Relaxed structures from a DFT study of the Σ13 (320)[001] symmetric tilt grain boundary in β-Sn

They can include metastable forms and reference structures, such as a clean host or a free molecule. Learned potentials proposed many of the starting structures, and made any amorphous part.

One form of the boundary (Sn84), relaxed in r2SCAN:
84
Lattice="3.1886 0 0 0 21.2128 0 0 0 34.4161" pbc="T T T"
Sn 0.452 0 0.826
Sn 1.142 10.606 0.826
Sn 1.95 4.12 1.683
Sn 2.833 14.727 1.683
Sn 0.485 8.093 2.418
Sn 1.109 18.7 2.418
Sn 2.615 1.596 3.226
Sn 2.168 12.203 3.226
Sn 1.273 5.736 4.199
Sn 0.321 16.343 4.199
Sn 2.85 9.737 4.867
Sn 1.933 20.343 4.867
Sn 0.396 3.168 5.629
Sn 1.199 13.774 5.629
Sn 1.909 7.486 6.727
Sn 2.874 18.093 6.727
Sn 0.74 0.634 7.28
Sn 0.854 11.24 7.28
Sn 2.855 4.936 7.965
Sn 1.928 15.543 7.965
Sn 1.594 2.5 9.43
Sn 1.594 9.054 9.43
Sn 0 13.107 9.43
Sn 0 19.66 9.43
Sn 0.334 4.936 10.894
Sn 1.26 15.543 10.894
Sn 2.449 0.634 11.58
Sn 2.334 11.24 11.58
Sn 1.279 7.486 12.133
Sn 0.315 18.093 12.133
Sn 2.793 3.168 13.231
Sn 1.99 13.774 13.231
Sn 0.338 9.737 13.993
Sn 1.256 20.343 13.993
Sn 1.915 5.736 14.661
Sn 2.867 16.343 14.661
Sn 0.573 1.596 15.634
Sn 1.021 12.203 15.634
Sn 2.704 8.093 16.442
Sn 2.079 18.7 16.442
Sn 1.238 4.12 17.177
Sn 0.356 14.727 17.177
Sn 2.736 0 18.034
Sn 2.047 10.606 18.034
Sn 0.356 6.486 18.891
Sn 1.238 17.093 18.891
Sn 2.079 2.513 19.626
Sn 2.704 13.119 19.626
Sn 1.021 9.01 20.434
Sn 0.573 19.617 20.434
Sn 2.867 4.87 21.407
Sn 1.915 15.476 21.407
Sn 1.256 0.87 22.075
Sn 0.338 11.476 22.075
Sn 1.99 7.439 22.837
Sn 2.793 18.045 22.837
Sn 0.315 3.12 23.935
Sn 1.279 13.726 23.935
Sn 2.334 9.973 24.488
Sn 2.449 20.579 24.488
Sn 1.26 5.67 25.173
Sn 0.334 16.277 25.173
Sn 0 1.553 26.638
Sn 0 8.106 26.638
Sn 1.594 12.159 26.638
Sn 1.594 18.712 26.638
Sn 1.928 5.67 28.102
Sn 2.855 16.277 28.102
Sn 0.854 9.973 28.788
Sn 0.74 20.579 28.788
Sn 2.874 3.12 29.341
Sn 1.909 13.726 29.341
Sn 1.199 7.439 30.439
Sn 0.396 18.045 30.439
Sn 1.933 0.87 31.201
Sn 2.85 11.476 31.201
Sn 0.321 4.87 31.869
Sn 1.273 15.476 31.869
Sn 2.168 9.01 32.842
Sn 2.615 19.617 32.842
Sn 1.109 2.513 33.65
Sn 0.485 13.119 33.65
Sn 2.833 6.486 34.385
Sn 1.95 17.093 34.385

One form of the boundary (Sn84), relaxed in r2SCAN:
84
Lattice="3.1886 0 0 0 21.2128 0 0 0 34.4161" pbc="T T T"
Sn 0.453 0 0.816
Sn 1.142 10.606 0.816
Sn 1.95 4.12 1.673
Sn 2.833 14.727 1.673
Sn 0.485 8.093 2.408
Sn 1.109 18.7 2.408
Sn 2.615 1.596 3.216
Sn 2.168 12.203 3.216
Sn 1.273 5.736 4.19
Sn 0.321 16.343 4.19
Sn 2.85 9.737 4.857
Sn 1.933 20.343 4.857
Sn 0.396 3.168 5.619
Sn 1.199 13.774 5.619
Sn 1.909 7.487 6.717
Sn 2.874 18.093 6.717
Sn 0.74 0.634 7.27
Sn 0.854 11.24 7.27
Sn 2.855 4.936 7.956
Sn 1.928 15.543 7.956
Sn 1.594 2.501 9.42
Sn 1.594 9.054 9.42
Sn 0 13.107 9.42
Sn 0 19.66 9.42
Sn 0.334 4.936 10.885
Sn 1.26 15.543 10.885
Sn 2.448 0.634 11.57
Sn 2.335 11.24 11.57
Sn 1.279 7.487 12.123
Sn 0.315 18.093 12.123
Sn 2.793 3.168 13.221
Sn 1.99 13.774 13.221
Sn 0.338 9.737 13.983
Sn 1.256 20.343 13.983
Sn 1.915 5.736 14.651
Sn 2.868 16.343 14.651
Sn 0.573 1.596 15.624
Sn 1.021 12.203 15.624
Sn 2.704 8.093 16.433
Sn 2.079 18.7 16.433
Sn 1.238 4.12 17.167
Sn 0.356 14.727 17.167
Sn 2.736 0 18.024
Sn 2.047 10.606 18.024
Sn 0.356 6.486 18.881
Sn 1.238 17.092 18.881
Sn 2.079 2.513 19.616
Sn 2.704 13.119 19.616
Sn 1.021 9.01 20.424
Sn 0.573 19.617 20.424
Sn 2.868 4.87 21.398
Sn 1.915 15.476 21.398
Sn 1.256 0.87 22.065
Sn 0.338 11.476 22.065
Sn 1.99 7.439 22.827
Sn 2.793 18.045 22.827
Sn 0.315 3.12 23.925
Sn 1.279 13.726 23.925
Sn 2.335 9.973 24.478
Sn 2.448 20.579 24.478
Sn 1.26 5.67 25.164
Sn 0.334 16.276 25.164
Sn 0 1.553 26.628
Sn 0 8.106 26.628
Sn 1.594 12.159 26.628
Sn 1.594 18.712 26.628
Sn 1.928 5.67 28.093
Sn 2.855 16.276 28.093
Sn 0.854 9.973 28.778
Sn 0.74 20.579 28.778
Sn 2.874 3.12 29.331
Sn 1.909 13.726 29.331
Sn 1.199 7.439 30.429
Sn 0.396 18.045 30.429
Sn 1.933 0.87 31.191
Sn 2.85 11.476 31.191
Sn 0.321 4.87 31.859
Sn 1.273 15.476 31.859
Sn 2.168 9.01 32.832
Sn 2.615 19.617 32.832
Sn 1.109 2.513 33.641
Sn 0.485 13.119 33.641
Sn 2.833 6.486 34.375
Sn 1.95 17.092 34.375

One form of the boundary (Sn84), relaxed in r2SCAN:
84
Lattice="3.1886 0 0 0 21.2128 0 0 0 34.4452" pbc="T T T"
Sn 2.026 9.414 0.048
Sn 1.162 20.021 0.048
Sn 2.799 2.807 0.798
Sn 0.39 13.414 0.798
Sn 1.32 6.906 1.595
Sn 1.868 17.512 1.595
Sn 0.418 0.437 2.542
Sn 2.771 11.044 2.542
Sn 1.947 4.446 3.258
Sn 1.242 15.053 3.258
Sn 0.418 8.487 4.006
Sn 2.77 19.093 4.006
Sn 0.905 2.168 5.079
Sn 2.283 12.775 5.079
Sn 0.045 5.964 5.664
Sn 3.143 16.571 5.664
Sn 1.024 10.321 6.322
Sn 2.164 20.928 6.322
Sn 0.411 3.705 7.805
Sn 1.891 7.676 7.805
Sn 2.778 14.311 7.805
Sn 1.298 18.283 7.805
Sn 1.024 10.321 9.288
Sn 2.164 20.928 9.288
Sn 0.045 5.964 9.946
Sn 3.143 16.571 9.946
Sn 0.905 2.168 10.531
Sn 2.283 12.775 10.531
Sn 0.418 8.487 11.604
Sn 2.77 19.093 11.604
Sn 1.947 4.446 12.352
Sn 1.242 15.053 12.352
Sn 0.418 0.437 13.067
Sn 2.771 11.044 13.067
Sn 1.32 6.906 14.014
Sn 1.868 17.512 14.014
Sn 2.799 2.807 14.812
Sn 0.39 13.414 14.812
Sn 2.026 9.414 15.562
Sn 1.162 20.021 15.562
Sn 0.324 5.303 16.416
Sn 2.865 15.91 16.416
Sn 2.026 1.192 17.27
Sn 1.162 11.798 17.27
Sn 2.799 7.799 18.02
Sn 0.39 18.405 18.02
Sn 1.32 3.7 18.818
Sn 1.868 14.307 18.818
Sn 0.418 10.169 19.765
Sn 2.771 20.776 19.765
Sn 1.947 6.16 20.48
Sn 1.242 16.767 20.48
Sn 0.418 2.119 21.228
Sn 2.77 12.726 21.228
Sn 0.905 8.438 22.301
Sn 2.283 19.044 22.301
Sn 0.045 4.642 22.886
Sn 3.143 15.249 22.886
Sn 1.024 0.285 23.545
Sn 2.164 10.892 23.545
Sn 1.891 2.93 25.027
Sn 0.411 6.902 25.027
Sn 1.298 13.537 25.027
Sn 2.778 17.508 25.027
Sn 1.024 0.285 26.51
Sn 2.164 10.892 26.51
Sn 0.045 4.642 27.169
Sn 3.143 15.249 27.169
Sn 0.905 8.438 27.753
Sn 2.283 19.044 27.753
Sn 0.418 2.119 28.827
Sn 2.77 12.726 28.827
Sn 1.947 6.16 29.575
Sn 1.242 16.767 29.575
Sn 0.418 10.169 30.29
Sn 2.771 20.776 30.29
Sn 1.32 3.7 31.237
Sn 1.868 14.307 31.237
Sn 2.799 7.799 32.034
Sn 0.39 18.405 32.034
Sn 2.026 1.192 32.785
Sn 1.162 11.798 32.785
Sn 0.324 5.303 33.639
Sn 2.865 15.91 33.639

One form of the boundary (Sn166), relaxed in r2SCAN:
166
Lattice="6.3773 0 0 0 21.2128 0 0 0 34.2657" pbc="T T T"
Sn 1.98 17.11 -0.002
Sn 3.737 0.008 0.84
Sn 1.208 10.606 0.804
Sn 4.396 10.607 0.816
Sn 0.548 21.204 0.78
Sn 1.971 4.112 1.632
Sn 5.168 4.103 1.622
Sn 2.887 14.728 1.663
Sn 6.058 14.724 1.683
Sn 0.54 8.097 2.407
Sn 3.73 8.084 2.384
Sn 1.177 18.734 2.455
Sn 4.411 18.729 2.456
Sn 2.624 1.603 3.197
Sn 5.84 1.582 3.164
Sn 2.246 12.197 3.204
Sn 5.446 12.181 3.214
Sn 4.53 5.725 4.146
Sn 1.344 5.716 4.151
Sn 0.392 16.336 4.173
Sn 3.571 16.356 4.177
Sn 2.936 9.721 4.839
Sn 6.061 9.698 4.86
Sn 1.984 20.374 4.894
Sn 5.181 20.449 5.004
Sn 0.413 3.168 5.587
Sn 3.627 3.167 5.581
Sn 1.223 13.758 5.599
Sn 4.403 13.76 5.59
Sn 1.933 7.507 6.655
Sn 2.905 18.09 6.698
Sn 6.09 18.077 6.695
Sn 5.137 7.333 6.773
Sn 0.89 11.215 7.232
Sn 0.614 0.689 7.306
Sn 3.693 0.701 7.332
Sn 4.075 11.221 7.254
Sn 2.999 4.985 7.852
Sn 1.968 15.532 7.925
Sn 5.147 15.524 7.921
Sn 6.293 4.822 7.99
Sn 4.783 2.557 9.377
Sn 1.594 9.025 9.377
Sn 4.783 9.019 9.377
Sn 0 13.083 9.363
Sn 3.189 13.083 9.391
Sn 0.006 19.636 9.372
Sn 3.182 19.636 9.381
Sn 3.273 4.822 10.763
Sn 1.22 15.532 10.828
Sn 4.419 15.524 10.832
Sn 0.19 4.985 10.902
Sn 2.575 0.689 11.448
Sn 5.873 0.701 11.421
Sn 2.299 11.215 11.521
Sn 5.491 11.221 11.499
Sn 4.429 7.333 11.98
Sn 1.255 7.507 12.098
Sn 0.284 18.09 12.055
Sn 3.476 18.077 12.059
Sn 2.776 3.168 13.166
Sn 5.939 3.167 13.172
Sn 1.966 13.758 13.154
Sn 5.162 13.76 13.163
Sn 4.385 20.449 13.749
Sn 0.253 9.721 13.914
Sn 3.505 9.698 13.894
Sn 1.205 20.374 13.859
Sn 1.845 5.716 14.602
Sn 5.036 5.725 14.608
Sn 2.797 16.336 14.58
Sn 5.995 16.356 14.576
Sn 0.943 12.197 15.549
Sn 4.12 12.181 15.54
Sn 0.564 1.603 15.556
Sn 3.726 1.582 15.59
Sn 2.648 8.097 16.346
Sn 2.011 18.734 16.298
Sn 5.155 18.729 16.297
Sn 5.836 8.084 16.369
Sn 1.217 4.112 17.121
Sn 4.398 4.103 17.131
Sn 0.302 14.728 17.09
Sn 3.508 14.724 17.07
Sn 5.829 0.008 17.913
Sn 1.981 10.606 17.949
Sn 5.17 10.607 17.937
Sn 2.64 21.204 17.973
Sn 0.319 6.489 18.816
Sn 3.491 6.485 18.796
Sn 1.209 17.11 18.755
Sn 4.406 17.101 18.765
Sn 2.648 13.129 19.517
Sn 5.837 13.116 19.54
Sn 1.966 2.484 19.589
Sn 5.2 2.479 19.588
Sn 0.931 9.032 20.347
Sn 4.132 9.016 20.337
Sn 0.537 19.63 20.296
Sn 3.753 19.61 20.33
Sn 2.807 4.857 21.31
Sn 5.985 4.877 21.306
Sn 1.848 15.487 21.279
Sn 5.034 15.497 21.284
Sn 4.393 0.839 22.027
Sn 0.316 11.514 21.993
Sn 3.441 11.492 21.972
Sn 1.196 0.763 22.137
Sn 1.974 7.453 22.723
Sn 5.155 7.455 22.732
Sn 2.75 18.046 22.714
Sn 5.965 18.045 22.72
Sn 0.287 3.136 23.828
Sn 3.472 3.123 23.831
Sn 4.444 13.706 23.788
Sn 1.24 13.88 23.906
Sn 2.302 9.992 24.387
Sn 5.488 9.998 24.365
Sn 5.764 20.524 24.439
Sn 2.684 20.512 24.465
Sn 3.378 16.228 24.985
Sn 1.231 5.689 25.054
Sn 4.409 5.681 25.058
Sn 0.085 16.391 25.123
Sn 3.195 1.577 26.514
Sn 6.371 1.577 26.505
Sn 0 8.13 26.495
Sn 3.188 8.13 26.524
Sn 1.594 12.194 26.51
Sn 4.783 12.188 26.51
Sn 1.594 18.655 26.51
Sn 3.104 16.391 27.896
Sn 1.958 5.689 27.965
Sn 5.157 5.681 27.961
Sn 6.187 16.228 28.034
Sn 0.887 9.992 28.632
Sn 0.504 20.512 28.554
Sn 3.802 20.524 28.58
Sn 4.078 9.998 28.654
Sn 1.949 13.88 29.113
Sn 2.901 3.136 29.191
Sn 6.094 3.123 29.188
Sn 5.122 13.706 29.231
Sn 1.215 7.453 30.296
Sn 4.411 7.455 30.287
Sn 0.439 18.046 30.305
Sn 3.601 18.045 30.299
Sn 1.992 0.763 30.882
Sn 5.173 0.839 30.992
Sn 2.873 11.514 31.026
Sn 6.125 11.492 31.047
Sn 0.382 4.857 31.709
Sn 3.58 4.877 31.713
Sn 1.341 15.487 31.741
Sn 4.532 15.497 31.735
Sn 2.258 9.032 32.672
Sn 5.434 9.016 32.682
Sn 2.651 19.63 32.723
Sn 5.813 19.61 32.689
Sn 1.222 2.484 33.43
Sn 4.366 2.479 33.431
Sn 0.541 13.129 33.502
Sn 3.729 13.116 33.479
Sn 2.869 6.489 34.203
Sn 6.075 6.485 34.223
Sn 5.16 17.101 34.254

One form of the boundary (Sn88), relaxed in r2SCAN:
88
Lattice="3.1886 0 0 0 21.2128 0 0 0 36.2005" pbc="T T T"
Sn 0.327 0.851 0.6
Sn 1.267 11.458 0.6
Sn 2.005 4.855 1.416
Sn 2.778 15.461 1.416
Sn 0.482 8.982 2.18
Sn 1.113 19.588 2.18
Sn 2.824 2.458 3.132
Sn 1.959 13.064 3.132
Sn 1.168 6.516 3.83
Sn 0.427 17.122 3.83
Sn 2.811 10.526 4.64
Sn 1.972 21.132 4.64
Sn 0.088 4.227 5.66
Sn 1.506 14.833 5.66
Sn 2.365 7.986 6.279
Sn 2.418 18.592 6.279
Sn 1.38 1.791 6.941
Sn 0.214 12.397 6.941
Sn 2.789 5.708 8.421
Sn 1.052 9.722 8.421
Sn 1.994 16.315 8.421
Sn 0.542 20.328 8.421
Sn 1.38 1.791 9.901
Sn 0.214 12.397 9.901
Sn 2.365 7.986 10.563
Sn 2.418 18.592 10.563
Sn 0.088 4.227 11.183
Sn 1.506 14.833 11.183
Sn 2.811 10.526 12.203
Sn 1.972 21.132 12.203
Sn 1.168 6.516 13.012
Sn 0.427 17.122 13.012
Sn 2.824 2.458 13.711
Sn 1.959 13.064 13.711
Sn 0.482 8.982 14.662
Sn 1.113 19.588 14.662
Sn 2.005 4.855 15.426
Sn 2.778 15.461 15.426
Sn 0.327 0.851 16.243
Sn 1.267 11.458 16.243
Sn 2.77 7.327 17.051
Sn 2.013 17.934 17.051
Sn 1.176 3.279 17.892
Sn 0.419 13.886 17.892
Sn 1.922 9.755 18.7
Sn 2.861 20.361 18.7
Sn 0.41 5.752 19.517
Sn 1.184 16.358 19.517
Sn 2.076 1.624 20.281
Sn 2.707 12.231 20.281
Sn 1.23 8.148 21.232
Sn 0.364 18.755 21.232
Sn 2.762 4.09 21.93
Sn 2.021 14.697 21.93
Sn 1.217 0.081 22.74
Sn 0.378 10.687 22.74
Sn 1.682 6.38 23.76
Sn 3.1 16.986 23.76
Sn 0.77 2.621 24.379
Sn 0.824 13.227 24.379
Sn 2.975 8.816 25.042
Sn 1.808 19.422 25.042
Sn 2.647 0.885 26.522
Sn 1.194 4.898 26.522
Sn 2.136 11.491 26.522
Sn 0.4 15.505 26.522
Sn 2.975 8.816 28.001
Sn 1.808 19.422 28.001
Sn 0.77 2.621 28.664
Sn 0.824 13.227 28.664
Sn 1.682 6.38 29.283
Sn 3.1 16.986 29.283
Sn 1.217 0.081 30.303
Sn 0.378 10.687 30.303
Sn 2.762 4.09 31.113
Sn 2.021 14.697 31.113
Sn 1.23 8.148 31.811
Sn 0.364 18.755 31.811
Sn 2.076 1.624 32.762
Sn 2.707 12.231 32.762
Sn 0.41 5.752 33.526
Sn 1.184 16.358 33.526
Sn 1.922 9.755 34.343
Sn 2.861 20.361 34.343
Sn 1.176 3.279 35.151
Sn 0.419 13.886 35.151
Sn 2.77 7.327 35.992
Sn 2.013 17.934 35.992

The cleaved cell (Sn84), relaxed in r2SCAN:
84
Lattice="3.1886 0 0 0 21.2128 0 0 0 47.4161" pbc="T T F"
Sn 2.584 16.59 6.541
Sn 2.923 13.398 7.225
Sn 0.784 2.233 7.284
Sn 2.414 8.825 8.111
Sn 2.529 19.232 8.134
Sn 0.828 4.64 9.044
Sn 1.185 15.43 9.036
Sn 2.214 0.726 9.53
Sn 2.67 11.416 9.541
Sn 1.082 7.34 10.392
Sn 0.531 17.996 10.587
Sn 2.649 3.227 11.359
Sn 2.093 13.74 11.449
Sn 0.368 9.802 12.11
Sn 1.262 20.432 12.201
Sn 2.019 5.724 12.971
Sn 2.79 16.288 12.992
Sn 0.489 1.657 13.81
Sn 1.081 12.193 13.85
Sn 2.785 8.182 14.598
Sn 2.046 18.774 14.643
Sn 1.201 4.129 15.444
Sn 0.456 14.706 15.455
Sn 2.814 0.036 16.273
Sn 2 10.612 16.286
Sn 0.304 6.517 17.097
Sn 1.302 17.112 17.126
Sn 2.07 2.522 17.878
Sn 2.712 13.121 17.879
Sn 1.085 9 18.674
Sn 0.502 19.607 18.677
Sn 2.843 4.9 19.648
Sn 1.965 15.51 19.652
Sn 1.26 0.864 20.328
Sn 0.351 11.482 20.313
Sn 1.997 7.472 21.133
Sn 2.818 18.079 21.131
Sn 0.285 3.147 22.129
Sn 1.334 13.741 22.161
Sn 2.38 10.016 22.763
Sn 2.41 20.618 22.783
Sn 1.241 5.673 23.476
Sn 0.372 16.271 23.466
Sn 0.018 1.61 24.931
Sn 0.009 8.137 24.924
Sn 1.587 12.206 24.947
Sn 1.609 18.732 24.94
Sn 2.005 5.682 26.392
Sn 2.832 16.273 26.399
Sn 0.796 10.019 27.081
Sn 0.768 20.625 27.072
Sn 2.916 3.135 27.702
Sn 1.888 13.733 27.686
Sn 1.229 7.465 28.715
Sn 0.395 18.062 28.731
Sn 1.956 0.842 29.527
Sn 2.869 11.483 29.572
Sn 0.325 4.913 30.189
Sn 1.315 15.505 30.19
Sn 2.049 9.011 31.175
Sn 2.765 19.624 31.19
Sn 1.087 2.514 31.932
Sn 0.522 13.147 31.967
Sn 2.824 6.521 32.731
Sn 1.952 17.132 32.737
Sn 0.444 0.06 33.622
Sn 1.178 10.639 33.599
Sn 2.069 4.059 34.381
Sn 2.81 14.727 34.408
Sn 0.452 8.138 35.206
Sn 1.173 18.763 35.195
Sn 2.179 12.265 36.04
Sn 2.64 1.592 36.07
Sn 0.99 5.647 36.827
Sn 0.55 16.346 36.991
Sn 2.68 9.76 37.783
Sn 2.139 20.32 37.822
Sn 0.809 13.658 38.369
Sn 0.563 3.155 38.629
Sn 2.402 7.091 39.128
Sn 2.311 17.741 39.297
Sn 0.686 0.564 40.086
Sn 0.869 11.21 40.079
Sn 2.378 4.689 40.875

The cleaved cell (Sn84), relaxed in r2SCAN:
84
Lattice="3.1886 0 0 0 21.2128 0 0 0 47.4161" pbc="T T F"
Sn 1.154 2.446 5.905
Sn 2.44 8.832 6.866
Sn 0.764 15.251 7.717
Sn 0.904 4.651 7.839
Sn 1.419 1.135 8.538
Sn 2.399 11.174 8.688
Sn 1.192 7.353 9.169
Sn 0.826 17.691 9.428
Sn 2.109 13.852 10.046
Sn 2.789 3.286 10.255
Sn 1.112 20.36 10.815
Sn 0.58 9.767 11.022
Sn 1.995 5.807 11.792
Sn 2.642 16.341 11.783
Sn 0.486 1.562 12.617
Sn 1.146 12.269 12.601
Sn 1.974 18.813 13.41
Sn 2.804 8.175 13.485
Sn 1.203 4.092 14.19
Sn 0.417 14.724 14.251
Sn 2.772 0.035 15.076
Sn 2.034 10.693 15.063
Sn 0.348 6.468 15.927
Sn 1.258 17.155 15.893
Sn 2.029 2.527 16.672
Sn 2.743 13.137 16.698
Sn 1.118 9.008 17.43
Sn 0.453 19.605 17.481
Sn 1.937 15.547 18.419
Sn 2.843 4.877 18.456
Sn 1.236 0.867 19.104
Sn 0.344 11.453 19.112
Sn 1.98 7.459 19.894
Sn 2.801 18.079 19.944
Sn 0.279 3.127 20.947
Sn 1.333 13.741 20.911
Sn 2.373 10.015 21.556
Sn 2.398 20.633 21.581
Sn 1.222 5.673 22.242
Sn 0.386 16.257 22.255
Sn 3.185 1.62 23.749
Sn 0.009 8.12 23.69
Sn 1.59 12.227 23.667
Sn 1.603 18.727 23.726
Sn 1.98 5.65 25.161
Sn 2.816 16.279 25.174
Sn 0.804 10.027 25.835
Sn 0.779 20.621 25.86
Sn 2.928 3.134 26.505
Sn 1.873 13.733 26.469
Sn 1.207 7.473 27.472
Sn 0.386 18.066 27.522
Sn 1.938 0.846 28.304
Sn 2.831 11.473 28.312
Sn 0.343 4.94 28.997
Sn 1.249 15.483 28.96
Sn 2.048 8.998 29.935
Sn 2.712 19.614 29.986
Sn 1.149 2.531 30.718
Sn 0.435 13.133 30.744
Sn 2.852 6.549 31.523
Sn 1.942 17.075 31.489
Sn 1.177 10.641 32.34
Sn 0.44 0.086 32.353
Sn 2.012 4.117 33.165
Sn 2.798 14.699 33.227
Sn 1.21 18.781 33.931
Sn 0.379 8.206 34.006
Sn 2.741 1.662 34.815
Sn 2.08 12.168 34.799
Sn 1.048 5.735 35.633
Sn 0.401 16.414 35.625
Sn 2.175 20.373 36.394
Sn 2.706 9.754 36.601
Sn 1.195 13.892 37.161
Sn 0.515 3.245 37.371
Sn 2.42 7.085 37.988
Sn 2.787 17.96 38.247
Sn 0.805 0.567 38.728
Sn 3.013 11.741 38.878
Sn 2.499 15.257 39.577
Sn 2.359 4.645 39.699
Sn 0.846 19.438 40.55
Sn 2.748 13.052 41.511
